Relaxed structures from a DFT study of an N dangling bond (backed by two Si) near the interface of nitrided SiO2 on Si(001)

They can include metastable forms and reference structures, such as a clean host or a free molecule. Learned potentials proposed many of the starting structures, and made any amorphous part.

A periodic cell (H9N18O158Si338, net moment 1 μB), relaxed in HSE06:
523
Lattice="12.1738 12.1738 0 -12.1738 12.1738 0 0.1774 0.0424 29.7856" pbc="T T T"
O 0.748 5.754 0.159
O -7.302 9.827 0.198
O 4.873 9.83 0.188
O 0.739 17.924 0.162
Si 10.693 11.729 0.342
O -4.913 14.621 0.308
O 7.216 14.758 0.338
Si -1.473 11.735 0.362
Si -10.566 12.458 0.361
Si 1.607 12.468 0.375
Si 4.032 5.368 0.578
Si -1.405 7.879 0.62
Si -5.816 10.361 0.648
Si 6.366 10.36 0.623
Si -3.408 15.185 0.59
Si 8.763 15.216 0.577
Si 4.024 17.546 0.582
Si -1.408 20.048 0.618
O 1.285 3.401 0.669
Si -8.755 9.267 0.733
Si 3.424 9.266 0.73
Si -6.391 14.055 0.691
Si 5.781 14.083 0.685
O 1.288 15.572 0.669
Si -3.679 19.155 0.749
Si -3.675 6.988 0.755
Si 0.077 6.334 1.576
Si 0.069 18.504 1.58
Si 1.419 2.192 1.761
Si -1.227 9.878 1.827
Si -2.365 13.427 1.784
Si 9.794 13.431 1.753
Si 1.413 14.374 1.773
Si -1.234 22.051 1.817
Si -3.56 4.956 1.908
Si 3.756 7.281 1.892
Si -4.823 8.636 1.923
Si 7.35 8.635 1.913
Si -7.291 15.829 1.917
Si 4.858 15.832 1.925
Si -3.571 17.118 1.899
Si 3.751 19.457 1.897
Si -9.759 10.931 1.966
Si 2.418 10.929 1.965
Si -6.08 12.196 2.046
Si 6.104 12.202 2.017
Si -0.524 1.833 3.115
Si -1.61 5.437 3.104
Si 1.84 6.75 3.139
Si -0.517 14.01 3.138
Si -1.618 17.6 3.099
Si 1.835 18.923 3.143
Si -4.146 12.78 3.244
Si 8.028 12.784 3.23
Si -5.431 16.491 3.226
Si 6.741 16.492 3.217
Si -6.618 7.91 3.259
Si 5.559 7.912 3.254
Si -3.005 9.282 3.259
Si 9.165 9.28 3.252
Si 0.602 10.297 3.258
Si -7.948 11.626 3.322
Si 4.236 11.635 3.306
Si -9.078 15.131 3.255
Si 3.084 15.137 3.27
Si 0.595 22.471 3.252
Si -2.32 19.494 4.448
Si 0.037 0.017 4.54
Si -1.112 3.643 4.531
Si 2.438 4.873 4.489
Si -2.315 7.323 4.455
Si 7.382 14.642 4.546
Si -1.115 15.82 4.543
Si 2.431 17.052 4.5
Si -6.024 6.1 4.615
Si 1.255 8.501 4.599
Si -7.28 9.748 4.585
Si 4.898 9.754 4.575
Si 0.044 12.188 4.551
Si -4.792 14.641 4.554
Si -6.023 18.279 4.616
Si 1.249 20.677 4.597
Si -3.593 11.019 4.68
Si 8.579 11.021 4.669
Si -8.474 13.412 4.704
Si 3.703 13.411 4.702
Si -2.962 3.075 5.897
Si 0.67 4.272 5.918
Si 4.271 5.483 5.889
Si -4.144 6.719 5.877
Si -0.571 7.914 5.928
Si 3.09 9.128 5.936
Si 6.722 10.375 5.946
Si -2.964 15.249 5.906
Si 0.666 16.449 5.928
Si 4.271 17.657 5.892
Si -4.144 18.894 5.878
Si -0.576 20.086 5.924
Si 3.084 21.299 5.94
Si -5.453 10.372 5.951
Si -1.74 11.605 5.975
Si 10.43 11.606 5.967
Si -10.338 12.789 5.965
Si 1.843 12.788 5.969
Si -6.6 14.027 5.962
Si 5.577 14.028 5.959
Si 1.262 2.465 7.3
Si -3.569 4.904 7.267
Si 0.051 6.096 7.28
Si 3.694 7.296 7.282
Si -4.798 8.528 7.263
Si 7.375 8.531 7.26
Si -1.151 9.746 7.296
Si 2.477 10.95 7.296
Si -9.701 10.952 7.293
Si -6.032 12.191 7.316
Si 6.143 12.192 7.313
Si -2.365 13.437 7.296
Si 9.808 13.438 7.29
Si 1.264 14.638 7.302
Si -7.257 15.86 7.283
Si 4.918 15.859 7.282
Si -3.572 17.079 7.271
Si 0.047 18.273 7.285
Si 3.691 19.469 7.286
Si -1.155 21.92 7.291
Si -1.762 5.511 8.649
Si -6.636 7.91 8.622
Si 5.539 7.91 8.62
Si -2.99 9.145 8.641
Si 9.183 9.147 8.639
Si -7.874 11.575 8.646
Si 4.304 11.576 8.646
Si -4.188 12.798 8.642
Si 7.987 12.799 8.64
Si -5.422 16.484 8.626
Si 6.755 16.484 8.624
Si -0.554 1.866 8.66
Si 3.095 3.067 8.65
Si 1.872 6.703 8.652
Si 0.673 10.332 8.663
Si -0.552 14.04 8.663
Si 3.097 15.241 8.652
Si -1.764 17.686 8.653
Si 1.87 18.877 8.656
Si 0.669 22.506 8.66
Si -1.142 3.702 10.006
Si 2.508 4.899 10.026
Si -6.022 6.119 10.021
Si 6.151 6.12 10.022
Si -2.384 7.33 10.019
Si 1.264 8.509 10.037
Si -7.271 9.731 9.987
Si 4.905 9.731 9.987
Si -3.594 10.965 9.998
Si 8.58 10.967 9.997
Si -12.11 12.183 9.977
Si 0.066 12.183 9.98
Si -8.488 13.403 9.99
Si 3.688 13.403 9.99
Si -4.805 14.64 9.962
Si 7.371 14.64 9.961
Si -1.141 15.876 10.007
Si 2.508 17.072 10.028
Si -2.386 19.506 10.02
Si 1.262 20.685 10.037
Si -2.98 3.095 11.319
Si -5.441 10.343 11.327
Si 6.734 10.344 11.327
Si -1.747 11.566 11.33
Si 10.426 11.567 11.33
Si -6.643 14.026 11.295
Si 5.533 14.026 11.295
Si -2.98 15.268 11.319
Si 0.683 4.285 11.38
Si 4.327 5.54 11.403
Si -4.2 6.718 11.395
Si -0.572 7.929 11.402
Si 3.089 9.124 11.389
Si -10.301 12.776 11.36
Si 1.875 12.776 11.361
Si 0.683 16.459 11.381
Si 4.328 17.714 11.403
Si -4.201 18.893 11.396
Si -0.573 20.104 11.402
Si 3.087 21.299 11.389
Si -6.09 12.181 12.627
Si 6.085 12.182 12.627
Si -2.332 13.432 12.609
Si 9.842 13.433 12.61
Si 1.313 2.442 12.707
Si -3.584 4.872 12.741
Si -4.831 8.553 12.738
Si 7.342 8.554 12.738
Si -9.748 10.939 12.741
Si 2.427 10.938 12.741
Si 1.315 14.616 12.707
Si -7.186 15.849 12.673
Si 4.99 15.849 12.674
Si -3.585 17.046 12.74
Si 0.044 6.093 12.752
Si 3.712 7.357 12.823
Si -1.172 9.775 12.753
Si 0.044 18.268 12.752
Si 3.712 19.531 12.822
Si -1.173 21.951 12.753
Si -4.209 12.833 13.839
Si 7.965 12.835 13.841
Si -0.526 1.815 14.029
Si -7.901 11.556 14.029
Si 4.274 11.556 14.029
Si -0.524 13.988 14.027
Si -8.983 15.228 14.009
Si 3.193 15.227 14.009
Si -1.757 5.42 14.122
Si 1.827 6.736 14.138
Si -3.011 9.182 14.087
Si 9.162 9.184 14.087
Si -5.401 16.424 14.104
Si 6.774 16.425 14.106
Si -1.758 17.595 14.121
Si 1.828 18.91 14.138
Si -6.604 7.979 14.188
Si 5.569 7.98 14.188
Si 0.615 10.354 14.184
Si 0.614 22.529 14.184
Si -3.638 11.132 15.289
Si 8.535 11.133 15.29
Si -4.76 14.529 15.342
Si 7.414 14.531 15.346
Si 2.523 4.843 15.353
Si -2.385 7.295 15.371
Si -8.415 13.398 15.37
Si 3.76 13.398 15.369
Si 2.527 17.016 15.353
Si -2.386 19.47 15.369
Si -1.13 3.564 15.477
Si -7.21 9.882 15.541
Si 4.964 9.882 15.541
Si 0.016 12.227 15.513
Si 12.189 12.227 15.515
Si -1.128 15.738 15.473
Si -6.007 18.224 15.484
Si 6.168 18.225 15.486
Si 1.182 8.527 15.591
Si 1.183 20.701 15.589
Si -6.411 13.447 16.602
Si 5.762 13.448 16.603
Si 0.881 3.865 16.693
Si 4.169 5.827 16.707
Si -4.245 6.981 16.719
Si -5.544 11.219 16.674
Si 6.629 11.22 16.675
Si -2.055 12.18 16.675
Si 10.118 12.18 16.678
Si -10.308 13.091 16.727
Si 1.866 13.091 16.725
Si -2.805 14.58 16.652
Si 9.366 14.582 16.66
Si 0.883 16.038 16.69
Si 4.172 18.001 16.71
Si -4.248 19.157 16.715
Si 3.19 8.897 16.798
Si 3.19 21.07 16.798
Si -0.799 8.088 16.877
H -1.38 9.46 16.925
Si -0.798 20.265 16.872
H -1.379 21.637 16.92
O 3.712 7.365 17.006
O -4.936 8.489 17.01
O 7.233 8.489 17.009
O 3.71 19.538 17.007
O 1.392 2.404 17.26
O 1.392 14.577 17.259
O 0.728 17.06 17.946
O 0.721 4.884 17.951
O -9.848 12.151 17.992
O 2.325 12.15 17.991
H -6.584 14.007 17.968
H 5.587 14.008 17.969
O -3.147 15.386 18.083
O 9.024 15.384 18.093
O 4.226 5.172 18.202
N -2.202 11.352 18.227
N 9.969 11.353 18.229
O 4.233 17.349 18.206
N -4.976 10.808 18.335
N 7.195 10.808 18.336
N -9.162 9.493 18.44
N 3.014 9.493 18.441
O 0.422 10.468 18.382
O 0.42 22.646 18.381
Si -5.133 9.108 18.512
Si 7.04 9.107 18.511
Si -10.216 10.801 18.813
Si 1.959 10.8 18.813
Si -3.762 6.691 19.013
O -6.604 8.757 19.036
O 5.57 8.755 19.041
Si -3.761 18.865 19.008
Si -3.691 11.675 19.076
Si 8.48 11.674 19.079
Si -0.987 7.473 19.232
Si -0.974 10.58 19.196
Si -0.984 19.649 19.225
Si -0.975 22.755 19.197
O -3.971 13.275 19.267
O 8.198 13.273 19.275
O -4.043 8.281 19.402
O 8.133 8.281 19.398
Si 0.838 5.228 19.523
O -5.017 5.837 19.544
Si -3.788 14.878 19.484
Si 8.383 14.875 19.495
Si 0.843 17.404 19.518
O -5.016 18.012 19.538
Si -8.102 8.747 19.608
Si 4.071 8.744 19.609
Si 3.81 5.595 19.716
N -2.223 6.212 19.665
O 0.425 6.794 19.703
Si 3.814 17.772 19.719
N -2.22 18.387 19.656
O 0.427 18.97 19.697
O 3.719 7.196 19.93
O -5.263 15.464 19.864
O 6.911 15.465 19.88
O 3.721 19.373 19.933
N -1.214 9.024 20.044
N -1.211 21.196 20.041
O 2.34 4.99 20.061
O 2.343 17.167 20.06
O -0.292 4.349 20.277
O -0.288 16.524 20.268
O -10.199 11.047 20.407
O 1.979 11.049 20.407
O -0.826 11.705 20.373
O 11.343 11.705 20.377
Si -5.626 16.904 20.53
Si 6.549 16.907 20.541
O -3.404 11.165 20.591
O 8.766 11.158 20.592
Si -1.806 4.803 20.692
O 4.949 4.923 20.653
Si -1.802 16.979 20.681
O 4.951 17.101 20.661
N -2.783 3.308 20.785
N -2.781 15.488 20.772
O -8.142 9.618 20.978
O 4.029 9.611 20.982
Si -2.079 11.69 21.4
Si 10.089 11.682 21.404
Si -9.267 10.579 21.642
Si 2.908 10.579 21.643
Si -1.452 9.034 21.782
Si -1.449 21.199 21.779
O -4.853 17.163 21.931
O 7.325 17.173 21.942
O -2.333 13.093 22.055
O 9.829 13.081 22.064
O -1.677 5.336 22.237
O -1.67 17.514 22.225
O -2.759 20.38 22.243
O -2.764 8.223 22.255
O -8.709 11.934 22.312
O 3.476 11.933 22.31
Si -2.868 14.585 22.282
Si 9.307 14.577 22.297
O -1.694 10.518 22.413
O 10.477 10.507 22.412
O -0.154 8.489 22.584
O -0.152 20.657 22.583
O 2.137 9.724 22.761
O 2.141 21.888 22.756
O -4.336 14.409 22.986
O 7.847 14.404 23.023
O -6.342 12.681 23.066
O 5.839 12.684 23.08
O -1.797 3.008 23.328
O -1.809 15.192 23.323
Si -5.133 5.658 23.389
Si -5.141 17.82 23.378
Si -1.187 4.483 23.529
O 5.437 5.534 23.466
O -4.739 7.221 23.547
Si -1.189 16.664 23.522
O 5.444 17.722 23.472
O -4.745 19.383 23.529
O 0.419 4.432 23.622
Si 0.923 9.118 23.615
Si -7.871 12.483 23.566
Si 4.307 12.482 23.566
O 0.417 16.603 23.623
Si 0.926 21.289 23.613
Si -3.441 8.184 23.735
Si -3.447 20.346 23.718
O 2.886 5.263 24.021
Si -5.198 13.415 23.952
Si 6.983 13.402 23.978
O 2.891 17.423 24.011
O -8.334 13.926 24.17
O 3.844 13.928 24.168
O 8.365 9.648 24.31
O -3.797 9.659 24.344
O -4.392 4.791 24.54
O -4.248 12.27 24.535
O -4.395 16.953 24.525
Si 4.367 5.432 24.64
O 1.392 7.92 24.589
O 0.35 10.278 24.572
O 7.912 12.248 24.57
Si 4.368 17.607 24.639
O 1.396 20.092 24.59
O 0.354 22.454 24.565
Si 1.565 4.653 24.728
H -2.513 7.548 24.662
O -7.997 11.38 24.745
O 4.173 11.384 24.748
Si 1.569 16.82 24.722
H -2.524 19.715 24.655
O -1.815 5.034 24.906
O -1.82 17.222 24.895
O 10.271 11.429 25.091
O -1.894 11.456 25.089
Si -3.452 11.027 25.153
Si 8.714 10.991 25.16
O 6.18 14.133 25.222
O -5.992 14.151 25.189
Si -7.545 14.629 25.435
Si 4.625 14.63 25.434
O 4.532 6.785 25.508
O 4.66 16.25 25.472
O -7.523 16.251 25.477
O 4.52 18.954 25.517
O 1.886 3.315 25.563
Si -3.208 4.648 25.643
O 1.887 15.483 25.562
Si -3.212 16.816 25.626
Si -0.526 10.92 25.749
Si -0.528 23.082 25.746
O 1.073 5.667 25.863
O -6.817 9.382 25.918
O 5.356 9.387 25.92
O 1.095 17.836 25.86
Si 0.87 7.239 25.96
Si 0.88 19.406 25.96
O -0.697 7.451 26.243
Si -7.816 10.649 26.157
Si 4.358 10.652 26.159
O -3.107 15.323 26.241
O -0.688 19.6 26.243
O 9.042 15.334 26.272
Si -6.922 7.855 26.483
Si 5.255 7.857 26.48
O -11.851 12.048 26.5
O 0.338 12.049 26.504
O -9.197 9.998 26.718
O 2.979 10.006 26.727
O 8.348 10.775 26.718
O -3.832 10.882 26.721
O -3.459 5.672 26.845
O -5.452 7.352 26.842
O 6.726 7.358 26.842
O -3.483 17.817 26.843
O -0.944 9.889 26.914
N -8.395 14.224 26.904
N 3.781 14.232 26.907
O -0.924 22.038 26.906
Si 2.294 2.933 27.084
Si 2.295 15.113 27.086
O 1.673 7.802 27.228
O 1.677 19.969 27.231
O -2.986 8.218 27.259
Si -1.386 8.413 27.335
O -7.338 11.746 27.261
O 4.837 11.756 27.26
O -2.97 20.357 27.259
Si -1.374 20.565 27.334
O -1.357 13.716 27.444
Si -4.032 7.013 27.503
O 10.793 13.684 27.485
Si -4.033 19.17 27.5
Si -2.779 14.461 27.575
Si 9.388 14.452 27.596
O 1.148 2.018 27.719
Si 2.855 8.739 27.737
O 1.169 14.185 27.733
Si 2.855 20.913 27.738
Si 0.058 0.851 27.765
O 4.271 7.94 27.765
Si 0.063 13.033 27.763
N -3.999 13.265 27.829
H 7.264 13.528 27.788
O 4.273 20.116 27.771
N 8.228 13.232 27.859
O 2.336 4.231 28.077
Si 8.436 11.56 28.132
Si -7.976 13.019 28.057
Si 4.205 13.031 28.059
O 2.333 16.411 28.078
Si -3.758 11.591 28.168
O -0.865 8.099 28.816
O -0.853 20.259 28.817
O -2.647 3.312 28.854
O 9.855 11.344 28.907
O -9.263 12.569 28.944
O -2.653 15.448 28.861
O 7.299 10.864 29.048
O -2.343 11.356 28.953
O 2.944 12.605 28.987
O 5.338 13.658 29.028
O -4.209 6.784 29.077
O -4.882 10.883 29.078
O -6.915 13.65 29.087
O -4.214 18.941 29.074
H 5.105 5.624 29.199
O 2.565 9.18 29.25
H 5.104 17.795 29.206
O 2.565 21.356 29.249
N 0.199 0.12 29.352
N 0.199 12.303 29.352
Si 2.088 4.684 29.63
Si 2.085 16.861 29.633
